Relaxed surfaces of BaSrYCu4O8 (Amm2)

Miller indices refer to the conventional cell with roughly a = 3.8 Å, b = 3.9 Å, c = 27.2 Å. A slab's termination, or an adsorbate's site, needn't be the most stable one. Unless it was free, the lattice is the bulk crystal's, which may come from another functional.

A (001) slab (2 Ba, 8 Cu, 16 O, 2 Sr and 2 Y atoms), relaxed in r2SCAN with the first 8 atoms held:
30
Lattice="5.4061 0 0 -0.06 5.4058 0 0 0 27.1736" pbc="T T F"
Sr 4.039 1.352 13.095
Sr 1.306 4.054 13.095
O 1.336 1.352 13.351
O 4.01 4.054 13.351
Cu 1.336 1.352 15.158
Cu 4.009 4.054 15.158
O 2.703 0 15.269
O -0.03 2.703 15.269
Cu 1.337 1.351 7.918
Cu 4.01 4.054 7.918
O -0.029 2.702 8.216
O 2.674 2.702 8.239
O -0.059 5.405 8.239
O 2.644 5.405 8.216
Y 4.04 1.351 9.496
Y 1.307 4.054 9.496
O 0.001 -0.001 11.075
O 2.704 0 11.07
O -0.03 2.702 11.07
O 2.674 2.702 11.075
Cu 1.337 1.351 11.256
Cu 4.01 4.054 11.256
O 1.336 1.352 17.045
O 4.009 4.054 17.045
Cu 2.703 0 17.174
Cu -0.03 2.703 17.174
Ba 5.406 0.001 19.003
Ba 2.672 2.703 19.003
O 2.703 0 19.091
O -0.03 2.703 19.091

A (001) slab (2 Ba, 8 Cu, 16 O, 2 Sr and 2 Y atoms), relaxed in r2SCAN with the first 8 atoms held:
30
Lattice="5.4061 0 0 -0.06 5.4058 0 0 0 27.3267" pbc="T T F"
O 2.703 0 11.831
O -0.03 2.703 11.831
Cu 1.336 1.352 11.959
Cu 4.01 4.054 11.959
O 1.336 1.352 13.785
O 4.01 4.054 13.785
Ba 4.04 1.351 14.079
Ba 1.306 4.054 14.079
O 2.703 0 8.059
O -0.03 2.703 8.059
Sr 0 0 8.283
Sr 2.673 2.703 8.283
Cu 2.703 0 9.944
Cu -0.03 2.703 9.944
O 1.337 1.351 10.057
O 4.01 4.054 10.057
Cu 1.336 1.352 16.062
Cu 4.009 4.055 16.062
O 0 0 16.281
O 2.703 0 16.288
O -0.03 2.703 16.288
O 2.673 2.703 16.281
Y 4.039 1.352 17.83
Y 1.306 4.055 17.83
O 2.702 0.001 19.127
O 5.405 0.001 19.104
O 2.672 2.704 19.104
O 5.375 2.704 19.127
Cu 1.336 1.352 19.43
Cu 4.009 4.055 19.43

A (102) slab (6 Ba, 24 Cu, 48 O, 6 Sr and 6 Y atoms), relaxed in r2SCAN with the first 30 atoms held:
90
Lattice="7.6877 0 0 -1.9219 13.9324 0 0 0 25.986" pbc="T T F"
O 0 3.41 11.557
O 3.844 3.41 11.557
Cu 1.922 3.606 11.613
Cu 5.766 3.606 11.613
Ba 1.922 11.875 11.982
Ba 5.766 11.875 11.982
O 1.922 5.659 12.195
O 5.766 5.659 12.195
O 1.922 0.125 12.601
O 5.766 0.125 12.601
Cu 1.922 7.397 12.688
Cu 5.766 7.397 12.688
O 0 7.504 12.718
O 3.844 7.504 12.718
Y 0 1.486 12.987
Y 3.844 1.486 12.987
O 1.922 9.194 13.198
O 5.766 9.194 13.198
Cu 0 9.317 13.232
Cu 3.844 9.317 13.232
O 1.922 2.882 13.383
O 5.766 2.882 13.383
O 0 11.074 13.731
O 3.844 11.074 13.731
Sr 0 4.893 13.954
Sr 3.844 4.893 13.954
Cu 0 13.31 14.365
Cu 3.844 13.31 14.365
O 1.922 13.536 14.429
O 5.766 13.536 14.429
O 0 4.433 7.95
O 3.844 4.433 7.95
Cu 1.922 4.901 8.055
Cu 5.766 4.9 8.055
Ba 1.922 13.066 8.478
Ba 5.766 13.066 8.478
O 1.922 1.128 8.796
O 5.766 1.128 8.796
O 1.922 6.61 8.915
O 5.766 6.61 8.915
Cu 1.922 8.405 9.022
Cu 5.766 8.405 9.022
O 0 8.562 9.218
O 3.844 8.562 9.218
Y 0 2.647 9.348
Y 3.844 2.647 9.348
O 1.922 10.292 9.339
O 5.766 10.292 9.338
Cu 0 10.381 9.517
Cu 3.844 10.381 9.517
O 1.922 3.841 9.758
O 5.766 3.841 9.758
O 0 12.181 9.926
O 3.844 12.181 9.926
Sr 0 6.035 10.357
Sr 3.844 6.035 10.357
Cu 1.922 0.531 10.671
Cu 5.766 0.531 10.671
O 0 0.644 10.723
O 3.844 0.644 10.723
O 0 2.382 15.215
O 3.844 2.382 15.215
Cu 1.922 2.456 15.276
Cu 5.766 2.456 15.276
Ba 1.922 10.741 15.727
Ba 5.766 10.741 15.727
O 1.922 4.736 15.837
O 5.766 4.736 15.837
O 0 13.068 16.24
O 3.844 13.067 16.24
Cu 1.922 6.461 16.497
Cu 5.766 6.461 16.497
Y 0 0.342 16.648
Y 3.844 0.342 16.648
O 0 6.51 16.761
O 3.844 6.51 16.761
O 1.922 8.212 17.06
O 5.766 8.212 17.06
O 1.922 1.944 17.156
O 5.766 1.943 17.156
Sr 0 3.851 17.198
Sr 3.844 3.851 17.198
Cu 0 8.393 17.259
Cu 3.844 8.393 17.259
O 0 10.206 17.413
O 3.844 10.206 17.414
Cu 0 12.036 18.013
Cu 3.844 12.036 18.014
O 1.922 12.54 18.083
O 5.766 12.541 18.083

A (115) slab (6 Ba, 24 Cu, 48 O, 6 Sr and 6 Y atoms), relaxed in r2SCAN with the first 43 atoms held:
90
Lattice="5.4061 0 0 1.4266 15.0107 0 0 0 31.2014" pbc="T T F"
O 2.583 9.14 12.546
O 5.286 9.143 12.547
O 1.217 6.247 12.601
Ba 3.92 6.51 12.733
Cu 3.95 12.502 12.727
O 5.256 3.894 12.928
O 3.89 1.717 13.344
Cu 1.217 8.322 13.647
Sr 6.653 14.178 13.572
O 3.95 14.407 13.687
O 2.583 11.711 13.842
O 5.286 11.702 13.838
Cu 3.89 3.4 14.192
Y 3.92 9.798 14.391
Cu 2.523 1.01 14.501
O 3.89 5.031 15.015
O 2.553 7.926 14.961
O 5.256 7.924 14.96
Ba 1.187 5.293 15.147
Cu 1.217 11.285 15.141
O 2.523 2.677 15.342
O 1.157 0.5 15.758
Sr 3.92 12.961 15.986
Cu 3.89 7.106 16.061
O 6.623 13.19 16.101
O 2.553 10.486 16.251
O 5.256 10.494 16.256
Cu 1.157 2.183 16.606
Y 1.187 8.581 16.805
Cu 6.623 14.804 16.915
O 1.157 3.814 17.428
O 2.523 6.707 17.373
O 5.226 6.71 17.375
Ba 3.86 4.076 17.56
Cu 3.89 10.068 17.554
O 5.196 1.461 17.755
O 5.256 14.294 18.171
Sr 1.187 11.744 18.399
Cu 1.157 5.889 18.474
O 3.89 11.973 18.515
O 2.523 9.278 18.669
O 5.226 9.269 18.665
Cu 3.83 0.966 19.02
O 5.519 13.42 8.648
Cu 4.465 14.897 8.575
O 2.747 1.642 9.023
Sr 5.559 1.745 9.049
O 4.345 3.86 9.017
O 2.829 14.115 9.111
Cu 4.18 5.574 9.603
Y 3.963 12.169 9.745
Cu 2.801 3.297 9.853
O 4.211 7.274 10.119
Cu 1.3 13.608 10.126
Ba 1.356 7.905 10.197
O 2.663 10.356 10.232
O 5.267 10.362 10.251
O 2.608 4.993 10.61
O 1.323 2.849 11.035
O 5.235 0.599 11.275
Cu 3.962 9.607 11.287
Sr 2.535 0.402 11.41
O 5.279 12.991 11.378
O 2.558 12.943 11.459
Cu 1.224 4.596 11.802
Y 1.245 11.042 11.941
Cu 5.264 2.214 12.117
Y 3.866 7.321 19.264
Cu 3.934 13.592 19.356
Ba 1.181 2.803 19.797
O 2.538 5.439 19.781
O 5.228 5.414 19.824
Cu 1.15 8.809 19.933
O 3.909 2.537 19.966
O 2.478 0.275 20.202
O 2.647 13.161 20.635
Sr 3.823 10.409 20.703
O 6.24 11.014 20.772
O 5.248 8.032 20.953
O 2.46 8.057 20.967
Cu 3.845 4.748 21.089
Cu 2.483 14.86 21.44
Y 1.157 6.214 21.459
Cu 6.399 12.615 21.52
O 2.378 4.372 22.209
O 1.054 1.532 22.322
O 6.398 14.24 22.32
Ba 3.717 1.442 22.416
O 5.115 4.763 22.496
Cu 0.878 3.364 22.653

A (106) slab (8 Ba, 32 Cu, 64 O, 8 Sr and 8 Y atoms), relaxed in r2SCAN with the first 56 atoms held:
120
Lattice="7.6877 0 0 -1.9219 17.5988 0 0 0 28.1335" pbc="T T F"
O 0 4.56 11.76
O 3.844 4.56 11.76
Cu 0 13.602 11.966
Cu 3.844 13.602 11.966
O 1.922 13.686 12.038
O 5.766 13.686 12.038
Sr 1.922 10.798 12.077
Sr 5.766 10.798 12.077
O 1.922 7.982 12.176
O 5.766 7.982 12.176
Cu 0 8.137 12.308
Cu 3.844 8.137 12.308
Y 1.922 5.637 12.677
Y 5.766 5.637 12.677
Cu 0 3.147 13.054
Cu 3.844 3.147 13.054
Ba 1.922 0.369 13.186
Ba 5.766 0.369 13.186
O 1.922 3.325 13.206
O 5.766 3.325 13.206
O 0 15.024 13.177
O 3.844 15.024 13.177
Cu 1.922 15.121 13.259
Cu 5.766 15.121 13.259
O 0 6.742 13.617
O 3.844 6.742 13.617
O 0 9.762 13.691
O 3.844 9.762 13.691
O 1.922 16.512 14.443
O 5.766 16.512 14.443
O 0 2.096 14.655
O 3.844 2.096 14.655
Cu 0 11.138 14.862
Cu 3.844 11.138 14.862
O 1.922 11.223 14.934
O 5.766 11.223 14.934
Sr 1.922 8.335 14.972
Sr 5.766 8.335 14.972
O 1.922 5.518 15.071
O 5.766 5.518 15.071
Cu 0 5.674 15.203
Cu 3.844 5.674 15.203
Y 1.922 3.174 15.572
Y 5.766 3.174 15.572
Cu 0 0.683 15.949
Cu 3.844 0.683 15.949
O 1.922 0.862 16.101
O 5.766 0.862 16.101
O 0 12.561 16.072
O 3.844 12.561 16.072
Ba 0 15.504 16.081
Ba 3.844 15.504 16.081
Cu 1.922 12.658 16.155
Cu 5.766 12.658 16.155
O 0 4.279 16.512
O 3.844 4.279 16.512
O 0 14.374 8.507
O 3.844 14.374 8.507
O 0 7.268 9.056
O 3.844 7.267 9.056
O 1.922 10.453 9.212
O 5.766 10.453 9.212
Cu 0 15.966 9.258
Cu 3.844 15.966 9.258
Sr 1.922 13.308 9.355
Sr 5.766 13.308 9.355
Cu 0 10.639 9.485
Cu 3.844 10.639 9.485
O 1.922 16.065 9.47
O 5.766 16.065 9.47
Y 1.922 8.13 9.784
Y 5.766 8.13 9.784
O 1.922 0.014 10.205
O 5.766 0.014 10.205
Cu 0 5.805 10.223
Cu 3.844 5.805 10.223
O 1.922 5.742 10.34
O 5.766 5.742 10.34
Cu 0 0.055 10.39
Cu 3.844 0.055 10.39
Ba 1.922 2.929 10.397
Ba 5.766 2.929 10.397
O 0 9.326 10.889
O 3.844 9.326 10.889
O 0 12.15 10.853
O 3.844 12.15 10.853
O 0 1.578 11.436
O 3.844 1.578 11.436
O 0 7.228 16.619
O 3.844 7.228 16.619
O 1.922 14.034 17.399
O 5.766 14.033 17.398
O 1.922 17.091 17.372
O 5.766 17.091 17.372
Sr 1.922 5.897 17.575
Sr 5.766 5.897 17.575
Cu 0 8.619 17.794
Cu 3.844 8.619 17.794
O 1.922 3.166 17.923
O 5.766 3.166 17.924
O 1.922 8.573 17.993
O 5.766 8.573 17.994
Cu 0 3.074 18.056
Cu 3.844 3.074 18.056
Y 1.922 0.688 18.469
Y 5.766 0.688 18.469
Cu 1.922 15.752 18.735
Cu 5.766 15.754 18.736
O 0 10.065 18.904
O 3.844 10.065 18.904
Cu 1.922 10.128 19.106
Cu 5.766 10.128 19.106
Ba 0 12.973 19.135
Ba 3.844 12.973 19.135
O 0 15.978 19.062
O 3.844 15.978 19.062
O 0 1.576 19.169
O 3.844 1.576 19.169
O 1.922 11.657 19.964
O 5.766 11.656 19.965
